Relaxed structures: Al0.1875Ga0.8125As/In0.125Ga0.875As on GaAs(001)

Each layer is strained to the substrate's lattice, and an alloy is one quasirandom cell.

A superlattice of the two layers (Al4As48Ga40In4), relaxed in r2SCAN:
96
Lattice="7.9917 0 0 0 7.9917 0 0 0 34.2361" pbc="T T T"
Ga 0.02 4.015 0.713
Al 0.019 7.968 0.705
Ga 3.978 7.968 0.72
Ga 3.979 4.015 0.759
As 6.004 3.998 2.123
As 1.994 7.965 2.145
As 5.998 7.987 2.105
As 1.99 4.019 2.163
Ga 1.997 1.994 3.535
Ga 5.995 1.993 3.528
Ga 5.995 5.995 3.535
Ga 1.997 5.996 3.581
As 3.998 1.997 4.947
As 7.99 1.995 4.949
As 4.006 5.993 4.964
As 7.98 5.995 4.968
Ga 3.999 0.003 6.369
Al 7.988 0.003 6.36
Ga 3.999 3.992 6.369
Al 7.988 3.991 6.36
As 1.993 0.001 7.768
As 5.999 0.002 7.773
As 1.995 3.995 7.772
As 5.996 3.993 7.777
Ga 1.997 1.996 9.184
Ga 5.993 1.996 9.184
Ga 1.997 5.996 9.185
Ga 5.993 5.996 9.185
As 3.997 1.988 10.585
As 7.988 1.994 10.599
As 3.996 6.006 10.59
As 7.99 6 10.604
Ga 3.998 0.005 12.016
Al 7.986 0.005 12.02
Ga 3.998 3.993 11.968
Ga 7.987 3.993 12.006
As 1.997 0.014 13.422
As 5.99 0.005 13.441
As 2.02 3.987 13.381
As 5.968 3.996 13.399
Ga 2.019 2.02 14.832
Ga 5.968 2.02 14.84
Ga 2.016 5.977 14.784
Ga 5.966 5.977 14.831
As 0.002 2.094 16.2
As 0.019 5.908 16.158
As 3.989 2.001 16.295
As 3.964 5.992 16.252
Ga 0.024 4.021 17.681
Ga 3.974 4.017 17.695
In 0.024 7.978 17.687
Ga 3.967 7.972 17.695
As 5.999 4.092 19.056
As 5.9 7.895 19.142
As 2.085 0.003 19.242
As 1.996 4 19.156
Ga 2.015 2.018 20.619
In 5.983 2.019 20.597
Ga 2.011 5.979 20.616
Ga 5.978 5.973 20.603
As 3.997 5.977 22.045
As 7.988 5.992 22.023
As 0.087 1.998 22.103
As 3.913 2.007 22.125
Ga 0.014 4.01 23.479
Ga 3.984 4.009 23.481
Ga 0.014 7.975 23.478
Ga 3.983 7.973 23.48
As 2.012 4.009 24.89
As 5.982 3.995 24.87
As 1.999 7.979 24.909
As 5.994 7.99 24.889
Ga 2.014 2.011 26.301
Ga 5.979 2.01 26.301
Ga 2.013 5.981 26.3
Ga 5.976 5.98 26.298
As 0.002 2.084 27.677
As 0.01 5.912 27.655
As 3.981 5.995 27.735
As 3.996 1.993 27.756
Ga 0.023 4.013 29.158
Ga 3.984 4.008 29.163
In 0.023 7.981 29.184
Ga 3.978 7.975 29.175
As 5.999 4.081 30.536
As 2.004 3.995 30.622
As 5.898 7.898 30.638
As 2.096 0.005 30.724
Ga 2.024 2.025 32.097
In 5.982 2.023 32.094
Ga 2.018 5.97 32.085
Ga 5.975 5.962 32.082
As 0.001 5.989 33.488
As 3.996 5.966 33.529
As 0.1 1.998 33.583
As 3.909 2.018 33.623
